Relaxed structures: amorphous Ca0.6Zr0.4O1.4 on GaN

The learned potential PET-MAD made the insulator by melting and quenching. DFT then relaxed each cell, the stacks only partly.

A periodic stack with two interfaces, and hydrogen caps where the channel is cut (Ca27Ga120H18N120O72Zr18), relaxed in r2SCAN:
375
Lattice="9.5674 5.5237 0 -9.5674 5.5237 0 0 0 47.6519" pbc="T T T"
Ga 6.335 5.519 0.017
Ga -3.224 5.584 0.075
Ga -0.003 0.034 0.423
Ga 3.178 5.523 0.368
N -3.19 1.844 0.631
N 0.006 1.903 0.574
N 1.604 4.55 0.644
N -4.84 4.602 0.604
N -1.613 4.628 0.644
N 7.953 4.613 0.639
N -6.391 7.313 0.585
N 0.001 7.327 0.633
N 3.237 7.389 0.6
N 4.771 4.579 0.686
N -3.159 7.442 0.66
N 1.555 10.071 0.678
Ga -6.382 7.355 2.531
Ga -3.193 1.851 2.567
Ga 0.002 1.887 2.592
Ga -4.797 4.602 2.552
Ga -1.598 4.612 2.577
Ga 1.574 4.583 2.604
Ga 4.795 4.585 2.634
Ga -3.184 7.379 2.584
Ga -0.004 7.358 2.561
Ga 3.202 7.395 2.595
Ga -1.617 10.109 2.621
Ga 1.618 10.109 2.626
N 0 0 3.237
N -4.784 2.762 3.237
N -1.595 2.762 3.237
N 1.595 2.762 3.237
N 4.784 2.762 3.237
N -6.378 5.524 3.237
N -3.189 5.524 3.237
N 0 5.524 3.237
N 3.189 5.524 3.237
N 6.378 5.524 3.237
N -1.595 8.286 3.237
N 1.595 8.286 3.237
Ga 0 0 5.194
Ga -4.784 2.762 5.194
Ga -1.595 2.762 5.194
Ga 1.595 2.762 5.194
Ga 4.784 2.762 5.194
Ga -6.378 5.524 5.194
Ga -3.189 5.524 5.194
Ga 0 5.524 5.194
Ga 3.189 5.524 5.194
Ga 6.378 5.524 5.194
Ga -1.595 8.286 5.194
Ga 1.595 8.286 5.194
N -3.189 1.841 5.834
N 0 1.841 5.834
N 3.189 1.841 5.834
N -7.973 4.603 5.834
N -4.784 4.603 5.834
N -1.595 4.603 5.834
N 1.595 4.603 5.834
N 4.784 4.603 5.834
N 7.973 4.603 5.834
N -3.189 7.365 5.834
N 0 7.365 5.834
N 3.189 7.365 5.834
Ga -3.189 1.841 7.791
Ga 0 1.841 7.791
Ga 3.189 1.841 7.791
Ga -7.973 4.603 7.791
Ga -4.784 4.603 7.791
Ga -1.595 4.603 7.791
Ga 1.595 4.603 7.791
Ga 4.784 4.603 7.791
Ga 7.973 4.603 7.791
Ga -3.189 7.365 7.791
Ga 0 7.365 7.791
Ga 3.189 7.365 7.791
N 0 0 8.432
N -4.784 2.762 8.432
N -1.595 2.762 8.432
N 1.595 2.762 8.432
N 4.784 2.762 8.432
N -6.378 5.524 8.432
N -3.189 5.524 8.432
N 0 5.524 8.432
N 3.189 5.524 8.432
N 6.378 5.524 8.432
N -1.595 8.286 8.432
N 1.595 8.286 8.432
Ga 0 0 10.389
Ga -4.784 2.762 10.389
Ga -1.595 2.762 10.389
Ga 1.595 2.762 10.389
Ga 4.784 2.762 10.389
Ga -6.378 5.524 10.389
Ga -3.189 5.524 10.389
Ga 0 5.524 10.389
Ga 3.189 5.524 10.389
Ga 6.378 5.524 10.389
Ga -1.595 8.286 10.389
Ga 1.595 8.286 10.389
N -3.189 1.841 11.029
N 0 1.841 11.029
N 3.189 1.841 11.029
N -7.973 4.603 11.029
N -4.784 4.603 11.029
N -1.595 4.603 11.029
N 1.595 4.603 11.029
N 4.784 4.603 11.029
N 7.973 4.603 11.029
N -3.189 7.365 11.029
N 0 7.365 11.029
N 3.189 7.365 11.029
H -3.189 1.841 12.049
H 0 1.841 12.049
H 3.189 1.841 12.049
H -7.973 4.603 12.049
H -1.595 4.603 12.049
H 4.784 4.603 12.049
H -3.189 7.365 12.049
H 0 7.365 12.049
H 3.189 7.365 12.049
H -3.189 1.841 16.009
H 0 1.841 16.009
H 3.189 1.841 16.009
H -7.973 4.603 16.009
H -1.595 4.603 16.009
H 4.784 4.603 16.009
H -3.189 7.365 16.009
H 0 7.365 16.009
H 3.189 7.365 16.009
N -3.189 1.841 17.029
N 0 1.841 17.029
N 3.189 1.841 17.029
N -7.973 4.603 17.029
N -4.784 4.603 17.029
N -1.595 4.603 17.029
N 1.595 4.603 17.029
N 4.784 4.603 17.029
N 7.973 4.603 17.029
N -3.189 7.365 17.029
N 0 7.365 17.029
N 3.189 7.365 17.029
Ga 0 0 17.669
Ga -4.784 2.762 17.669
Ga -1.595 2.762 17.669
Ga 1.595 2.762 17.669
Ga 4.784 2.762 17.669
Ga -6.378 5.524 17.669
Ga -3.189 5.524 17.669
Ga 0 5.524 17.669
Ga 3.189 5.524 17.669
Ga 6.378 5.524 17.669
Ga -1.595 8.286 17.669
Ga 1.595 8.286 17.669
N 0 0 19.626
N -4.784 2.762 19.626
N -1.595 2.762 19.626
N 1.595 2.762 19.626
N 4.784 2.762 19.626
N -6.378 5.524 19.626
N -3.189 5.524 19.626
N 0 5.524 19.626
N 3.189 5.524 19.626
N 6.378 5.524 19.626
N -1.595 8.286 19.626
N 1.595 8.286 19.626
Ga -3.189 1.841 20.266
Ga 0 1.841 20.266
Ga 3.189 1.841 20.266
Ga -7.973 4.603 20.266
Ga -4.784 4.603 20.266
Ga -1.595 4.603 20.266
Ga 1.595 4.603 20.266
Ga 4.784 4.603 20.266
Ga 7.973 4.603 20.266
Ga -3.189 7.365 20.266
Ga 0 7.365 20.266
Ga 3.189 7.365 20.266
N -3.189 1.841 22.223
N 0 1.841 22.223
N 3.189 1.841 22.223
N -7.973 4.603 22.223
N -4.784 4.603 22.223
N -1.595 4.603 22.223
N 1.595 4.603 22.223
N 4.784 4.603 22.223
N 7.973 4.603 22.223
N -3.189 7.365 22.223
N 0 7.365 22.223
N 3.189 7.365 22.223
Ga 0 0 22.863
Ga -4.784 2.762 22.863
Ga -1.595 2.762 22.863
Ga 1.595 2.762 22.863
Ga 4.784 2.762 22.863
Ga -6.378 5.524 22.863
Ga -3.189 5.524 22.863
Ga 0 5.524 22.863
Ga 3.189 5.524 22.863
Ga 6.378 5.524 22.863
Ga -1.595 8.286 22.863
Ga 1.595 8.286 22.863
N 0 0 24.82
N -4.784 2.762 24.82
N -1.595 2.762 24.82
N 1.595 2.762 24.82
N 4.784 2.762 24.82
N -6.378 5.524 24.82
N -3.189 5.524 24.82
N 0 5.524 24.82
N 3.189 5.524 24.82
N 6.378 5.524 24.82
N -1.595 8.286 24.82
N 1.595 8.286 24.82
Ga -7.961 4.598 25.432
Ga -3.182 1.84 25.484
Ga 3.192 1.843 25.506
Ga 0.011 1.863 25.454
Ga -4.791 4.609 25.467
Ga -1.584 4.599 25.466
Ga 1.597 4.609 25.495
Ga 4.787 4.607 25.492
Ga 7.954 4.593 25.468
Ga -3.2 7.371 25.482
Ga -0.009 7.355 25.464
Ga 3.192 7.36 25.454
N -3.165 1.851 27.448
N 0.055 1.884 27.393
N -4.806 4.628 27.413
N -1.556 4.583 27.405
N 4.801 4.63 27.445
N -0.022 7.329 27.409
N -3.222 7.374 27.426
N 3.197 7.369 27.39
N -1.625 10.104 27.431
N 1.603 10.102 27.362
N 1.622 4.631 27.456
N -6.367 7.363 27.486
Ga 0.004 0.014 27.845
Ga -4.788 2.787 28.026
Ga -3.17 5.51 27.991
Ga 1.583 8.248 27.961
Ga -1.556 2.76 28.077
Ga 1.641 2.795 28.14
Ga -6.413 5.511 28.098
Ga 0.01 5.508 28.11
Ga 6.38 5.542 28.126
Ga 3.218 5.56 28.099
Ga -1.605 8.243 28.088
Ga 4.783 2.794 28.15
O 0.019 11.03 29.663
O -4.844 2.852 29.838
O -2.997 5.319 29.78
O 1.43 8.216 29.809
O -1.237 2.54 29.908
O -1.703 7.933 29.901
O 1.799 3.121 29.984
O 4.692 3.115 29.972
O -6.657 5.319 29.962
O -0.034 5.396 30.013
O 3.351 5.721 29.959
O 6.462 5.681 30.044
Zr 1.31 9.886 30.764
Ca -4.71 4.912 31.044
Zr -1.252 0.777 31.075
Zr -1.714 6.249 31.07
Zr 0.123 3.582 31.209
Zr 3.35 4.083 31.205
Zr 5.076 7.025 31.252
Ca -3.028 9.057 31.29
Ca 1.637 6.727 31.584
O -0.691 10.016 31.888
O 0.16 1.761 32.145
O -3.416 6.77 32.056
O -1.504 4.382 32.334
O 1.597 4.389 32.313
O 3.848 5.962 32.392
O 6.843 6.81 32.387
O -4.521 3.158 32.456
O -0.479 7.128 32.504
O 1.756 8.983 32.493
O 4.644 3.455 32.751
Zr -0.201 8.969 33.682
Zr -2.687 2.908 33.761
O -5.964 6.102 33.775
Zr -4.388 7.283 33.798
Ca -6.152 3.848 33.979
Ca 1.336 1.54 34.162
Ca -0.724 5.601 34.324
O -2.088 9.335 34.401
Ca 4.914 4.949 34.593
O 0.567 10.544 34.727
O -1.015 2.991 34.883
O -2.736 6.655 34.897
O 0.67 7.585 34.949
O -4.029 3.816 34.952
O 6.173 6.852 34.99
O -4.773 8.216 35.638
Ca 8.082 5.908 35.809
O 0.512 5.116 36.179
O 3.673 5.997 36.206
O 3.139 8.562 36.159
Zr -2.613 8.461 36.333
O 1.3 1.749 36.413
Ca -4.125 5.55 36.361
Zr 1.785 6.724 36.404
Zr 5.033 7.78 36.413
Ca 1.37 10.118 36.842
O 6.219 4.724 36.914
Zr 0.235 3.316 37.132
O -0.911 9.251 37.227
O -1.286 1.742 37.644
Ca 3.196 2.052 37.63
O -3.668 3.824 37.565
O -2.889 7.031 37.727
O -6.102 5.386 37.903
O 1.909 3.79 38.234
O 1.482 7.53 38.155
Ca 4.481 5.009 38.259
O 5.059 7.175 38.409
Ca 3.446 8.787 38.826
O -0.775 4.098 38.916
Ca -0.847 7.49 38.94
Zr -2.46 2.919 38.954
Ca 7.756 5.179 39.04
Ca -4.162 5.881 39.334
O -5.45 7.756 39.827
O 5.813 4.588 40.075
Ca 1.065 4.461 40.238
O -0.062 9.444 40.153
O -2.226 1.5 40.378
O -3.397 4.059 40.391
O -2.711 7.129 40.691
O 0.294 6.531 40.918
O 3.06 8.315 40.983
Zr -4.122 8.471 41.048
Zr 1.092 8.321 41.285
Ca 5.341 7.719 41.522
Ca -1.674 5.215 41.581
Ca -0.84 1.707 42.013
O 0.22 3.613 42.146
O 4.92 3.01 43.048
O -2.599 3.012 43.18
O 0.951 8.783 43.23
O 5.14 6.455 43.421
O -4.951 5.067 43.66
O -1.916 5.874 43.712
O -1.079 0.682 44.026
Ca 3.183 8.953 44.423
Ca 0.008 3.519 44.492
Zr -3.276 4.542 44.47
Ca 4.388 4.656 44.472
Ca -6.127 6.962 44.576
Ca 0.059 7 44.562
Zr 6.697 6.957 44.593
Ca -3.061 7.718 44.597
Ca 0.248 10.098 44.922
O 1.747 2.673 45.607
O -4.493 2.908 45.651
O -1.294 8.498 45.744
O -1.825 2.946 45.775
O 4.716 2.864 45.814
O -7.024 5.293 45.763
O 0.254 5.277 45.822
O 1.617 8.13 45.794
O 6.085 5.494 45.871
O -3.432 5.879 45.966
Ga 1.661 2.746 47.421
Ga -4.719 2.797 47.498
Ga -6.467 5.47 47.514
Ga -1.639 2.818 47.597
Ga 0.01 5.487 47.584
Ga 1.579 8.225 47.582
Ga -4.789 8.257 47.611
Ga -1.546 8.288 47.562

A periodic stack with two interfaces, and hydrogen caps where the channel is cut (Ca27Ga120H18N120O72Zr18), relaxed in r2SCAN:
375
Lattice="9.5674 5.5237 0 -9.5674 5.5237 0 0 0 47.9974" pbc="T T T"
Ga -1.581 2.768 0.024
Ga -6.357 5.526 0.339
Ga 1.587 8.239 0.31
N -4.735 4.63 0.601
N -1.587 4.613 0.627
N 3.188 7.333 0.631
N -3.196 7.377 0.616
N 6.343 7.38 0.585
N -1.587 10.113 0.603
N 1.596 10.108 0.636
N 0.002 1.809 0.658
N 3.154 1.844 0.659
N 1.587 4.601 0.66
N 4.751 4.614 0.658
N -0.01 7.342 0.668
Ga -0.001 1.841 2.587
Ga 3.185 1.869 2.625
Ga -4.746 4.596 2.593
Ga -1.594 4.606 2.569
Ga 1.594 4.609 2.583
Ga 4.779 4.608 2.581
Ga 7.968 4.599 2.56
Ga -0.023 7.348 2.622
Ga 3.21 7.344 2.604
Ga -3.191 7.365 2.557
Ga 6.376 7.363 2.551
Ga 1.576 10.132 2.657
N 0 0 3.237
N -4.784 2.762 3.237
N -1.595 2.762 3.237
N 1.595 2.762 3.237
N 4.784 2.762 3.237
N -6.378 5.524 3.237
N -3.189 5.524 3.237
N 0 5.524 3.237
N 3.189 5.524 3.237
N 6.378 5.524 3.237
N -1.595 8.286 3.237
N 1.595 8.286 3.237
Ga 0 0 5.194
Ga -4.784 2.762 5.194
Ga -1.595 2.762 5.194
Ga 1.595 2.762 5.194
Ga 4.784 2.762 5.194
Ga -6.378 5.524 5.194
Ga -3.189 5.524 5.194
Ga 0 5.524 5.194
Ga 3.189 5.524 5.194
Ga 6.378 5.524 5.194
Ga -1.595 8.286 5.194
Ga 1.595 8.286 5.194
N -3.189 1.841 5.835
N 0 1.841 5.835
N 3.189 1.841 5.835
N -7.973 4.603 5.835
N -4.784 4.603 5.835
N -1.595 4.603 5.835
N 1.595 4.603 5.835
N 4.784 4.603 5.835
N 7.973 4.603 5.835
N -3.189 7.365 5.835
N 0 7.365 5.835
N 3.189 7.365 5.835
Ga -3.189 1.841 7.792
Ga 0 1.841 7.792
Ga 3.189 1.841 7.792
Ga -7.973 4.603 7.792
Ga -4.784 4.603 7.792
Ga -1.595 4.603 7.792
Ga 1.595 4.603 7.792
Ga 4.784 4.603 7.792
Ga 7.973 4.603 7.792
Ga -3.189 7.365 7.792
Ga 0 7.365 7.792
Ga 3.189 7.365 7.792
N 0 0 8.432
N -4.784 2.762 8.432
N -1.595 2.762 8.432
N 1.595 2.762 8.432
N 4.784 2.762 8.432
N -6.378 5.524 8.432
N -3.189 5.524 8.432
N 0 5.524 8.432
N 3.189 5.524 8.432
N 6.378 5.524 8.432
N -1.595 8.286 8.432
N 1.595 8.286 8.432
Ga 0 0 10.389
Ga -4.784 2.762 10.389
Ga -1.595 2.762 10.389
Ga 1.595 2.762 10.389
Ga 4.784 2.762 10.389
Ga -6.378 5.524 10.389
Ga -3.189 5.524 10.389
Ga 0 5.524 10.389
Ga 3.189 5.524 10.389
Ga 6.378 5.524 10.389
Ga -1.595 8.286 10.389
Ga 1.595 8.286 10.389
N -3.189 1.841 11.029
N 0 1.841 11.029
N 3.189 1.841 11.029
N -7.973 4.603 11.029
N -4.784 4.603 11.029
N -1.595 4.603 11.029
N 1.595 4.603 11.029
N 4.784 4.603 11.029
N 7.973 4.603 11.029
N -3.189 7.365 11.029
N 0 7.365 11.029
N 3.189 7.365 11.029
H -3.189 1.841 12.049
H 0 1.841 12.049
H 3.189 1.841 12.049
H -7.973 4.603 12.049
H -1.595 4.603 12.049
H 4.784 4.603 12.049
H -3.189 7.365 12.049
H 0 7.365 12.049
H 3.189 7.365 12.049
H -3.189 1.841 16.009
H 0 1.841 16.009
H 3.189 1.841 16.009
H -7.973 4.603 16.009
H -1.595 4.603 16.009
H 4.784 4.603 16.009
H -3.189 7.365 16.009
H 0 7.365 16.009
H 3.189 7.365 16.009
N -3.189 1.841 17.029
N 0 1.841 17.029
N 3.189 1.841 17.029
N -7.973 4.603 17.029
N -4.784 4.603 17.029
N -1.595 4.603 17.029
N 1.595 4.603 17.029
N 4.784 4.603 17.029
N 7.973 4.603 17.029
N -3.189 7.365 17.029
N 0 7.365 17.029
N 3.189 7.365 17.029
Ga 0 0 17.669
Ga -4.784 2.762 17.669
Ga -1.595 2.762 17.669
Ga 1.595 2.762 17.669
Ga 4.784 2.762 17.669
Ga -6.378 5.524 17.669
Ga -3.189 5.524 17.669
Ga 0 5.524 17.669
Ga 3.189 5.524 17.669
Ga 6.378 5.524 17.669
Ga -1.595 8.286 17.669
Ga 1.595 8.286 17.669
N 0 0 19.626
N -4.784 2.762 19.626
N -1.595 2.762 19.626
N 1.595 2.762 19.626
N 4.784 2.762 19.626
N -6.378 5.524 19.626
N -3.189 5.524 19.626
N 0 5.524 19.626
N 3.189 5.524 19.626
N 6.378 5.524 19.626
N -1.595 8.286 19.626
N 1.595 8.286 19.626
Ga -3.189 1.841 20.266
Ga 0 1.841 20.266
Ga 3.189 1.841 20.266
Ga -7.973 4.603 20.266
Ga -4.784 4.603 20.266
Ga -1.595 4.603 20.266
Ga 1.595 4.603 20.266
Ga 4.784 4.603 20.266
Ga 7.973 4.603 20.266
Ga -3.189 7.365 20.266
Ga 0 7.365 20.266
Ga 3.189 7.365 20.266
N -3.189 1.841 22.223
N 0 1.841 22.223
N 3.189 1.841 22.223
N -7.973 4.603 22.223
N -4.784 4.603 22.223
N -1.595 4.603 22.223
N 1.595 4.603 22.223
N 4.784 4.603 22.223
N 7.973 4.603 22.223
N -3.189 7.365 22.223
N 0 7.365 22.223
N 3.189 7.365 22.223
Ga 0 0 22.863
Ga -4.784 2.762 22.863
Ga -1.595 2.762 22.863
Ga 1.595 2.762 22.863
Ga 4.784 2.762 22.863
Ga -6.378 5.524 22.863
Ga -3.189 5.524 22.863
Ga 0 5.524 22.863
Ga 3.189 5.524 22.863
Ga 6.378 5.524 22.863
Ga -1.595 8.286 22.863
Ga 1.595 8.286 22.863
N 0 0 24.82
N -4.784 2.762 24.82
N -1.595 2.762 24.82
N 1.595 2.762 24.82
N 4.784 2.762 24.82
N -6.378 5.524 24.82
N -3.189 5.524 24.82
N 0 5.524 24.82
N 3.189 5.524 24.82
N 6.378 5.524 24.82
N -1.595 8.286 24.82
N 1.595 8.286 24.82
Ga -7.976 4.605 25.421
Ga 0.003 1.849 25.48
Ga 3.189 1.855 25.481
Ga -4.776 4.599 25.454
Ga -1.601 4.604 25.471
Ga 1.599 4.603 25.486
Ga 4.779 4.606 25.498
Ga -3.19 7.366 25.491
Ga -0.004 7.363 25.475
Ga 3.199 7.36 25.469
Ga 6.382 7.361 25.488
Ga -1.596 10.122 25.476
N -7.981 4.62 27.332
N 0.005 1.855 27.438
N 3.196 1.869 27.443
N -4.772 4.596 27.382
N -1.62 4.602 27.41
N 1.598 4.601 27.426
N 6.396 7.342 27.45
N -3.185 7.371 27.446
N 0.012 7.359 27.431
N 3.218 7.365 27.407
N -1.586 10.109 27.429
N 4.773 4.615 27.462
Ga -6.373 5.516 27.932
Ga -9.556 5.522 27.999
Ga -0.018 5.502 28.041
Ga 1.626 8.31 27.962
Ga -4.775 2.776 28.07
Ga -1.592 2.775 28.068
Ga 1.596 2.771 28.131
Ga 4.795 2.774 28.104
Ga -3.202 5.529 28.089
Ga 3.161 5.544 28.131
Ga 6.394 5.494 28.083
Ga -1.57 8.265 28.113
O -6.476 5.449 29.75
O 1.737 8.489 29.777
O -4.555 2.773 29.903
O -3.369 5.42 29.914
O -0.085 5.383 29.864
O -9.443 5.49 29.858
O -1.55 2.849 29.953
O 4.861 2.837 29.987
O 1.519 2.882 29.982
O 6.455 5.332 29.97
O 3.079 5.652 29.973
O -1.645 8.273 29.957
Zr -7.929 4.683 30.816
Ca 4.836 6.444 31.036
Ca 1.207 6.766 30.98
Zr -3.235 3.79 31.09
Zr 0.056 3.781 31.106
Zr -3.036 9.037 31.075
Ca -1.397 0.876 31.156
Ca -5.087 6.347 31.172
Ca 3.157 3.809 31.284
O -1.582 4.389 32.315
O 1.369 4.871 32.258
O -3.077 1.991 32.417
O -7.161 5.709 32.418
O -0.1 2.157 32.522
O 4.989 4.605 32.473
O -4.37 4.657 32.458
O -3.648 7.634 32.494
O 1.319 8.625 32.48
O -1.636 9.981 32.514
Ca -6.194 3.973 33.53
Ca -2.623 5.923 33.613
Zr -0.255 9.021 33.679
Ca 6.343 5.742 33.848
Zr -1.525 2.936 33.985
O 3.043 3.039 34.028
Ca 1.38 1.394 34.054
Zr 5.019 2.902 34.167
Ca 1.655 4.728 34.398
O -0.992 7.423 34.46
O -1.874 1.349 35.094
O 0.199 3.316 35.091
O -4.145 6.774 35.145
O 0.491 10.227 35.06
O -2.45 4.29 35.158
O 6.265 4.014 35.316
O -5.983 3.644 35.585
Ca -4.424 4.846 36.529
Ca 8.194 5.189 36.476
Ca -2.4 7.57 36.517
Ca 1.931 9.183 36.904
Ca -1.072 3.94 36.955
O -0.824 8.795 37.652
O -1.257 6.022 37.835
O 1.739 6.83 37.765
O -2.976 3.969 38.182
O -3.951 6.713 38.204
O -6.643 5.206 38.322
O 8.392 6.131 38.434
O 2.789 2.623 38.458
Zr 0.133 7.289 38.763
Ca 1.981 4.624 38.914
Ca 0.894 1.319 38.998
O -0.064 3.4 39.122
Ca -2.515 2.137 39.323
Zr -2.658 5.612 39.309
Zr -5.709 6.761 39.333
Ca -1.313 9.821 39.735
O 0.685 8.803 40.063
O 0.355 5.844 40.227
O -4.56 5.068 40.418
O -1.929 7.537 40.386
Ca -6.849 4.096 40.569
O -7.261 6.342 40.711
O 5.534 6.641 40.725
Zr -0.093 3.883 41.069
O 1.935 4 41.116
O -2.024 4.681 41.081
O -4.717 7.828 41.233
O -1.226 2.043 41.274
O 7.224 4.582 41.821
Ca 3.633 5.791 41.884
Ca 0.48 7.349 41.938
Zr -2.928 8.168 42.069
Zr 6.812 6.601 42.218
O 2.662 7.79 42.197
Ca 2.773 2.29 42.292
Zr -3.785 4.784 42.264
O -3.579 3.002 43.1
O -2.845 6.256 43.309
O -5.478 5.193 43.356
O -1.012 8.073 43.468
O 0.192 5.574 43.568
O 0.769 2.816 43.653
O 3.101 4.266 43.683
O 5.159 6.086 43.65
O -1.549 0.93 44.019
Ca 3.672 8.576 43.962
O -3.714 8.748 43.977
Ca -1.592 9.819 44.739
Zr 1.426 4.492 44.781
Zr -1.271 6.529 44.773
Ca -4.534 6.671 44.827
Zr 4.697 4.544 44.947
Zr -0.097 1.717 45.104
Ca -3.317 1.998 45.171
O -2.893 5.741 46.04
O 3.022 5.365 46.083
O -9.373 5.491 46.109
O 0.113 5.577 46.132
O 4.442 8.46 46.117
O -1.46 2.683 46.198
O 4.473 2.814 46.216
O 1.372 2.87 46.18
O 6.231 5.385 46.163
O -1.301 8.103 46.153
Ga -3.112 5.565 47.843
Ga 0.013 5.501 47.95
Ga 3.157 5.482 47.911
Ga -1.594 8.263 47.929
Ga 4.728 8.311 47.881
Ga -0.011 11.038 47.935
Ga 1.566 2.781 47.991
Ga 4.767 2.782 47.984
Ga 6.351 5.5 47.982
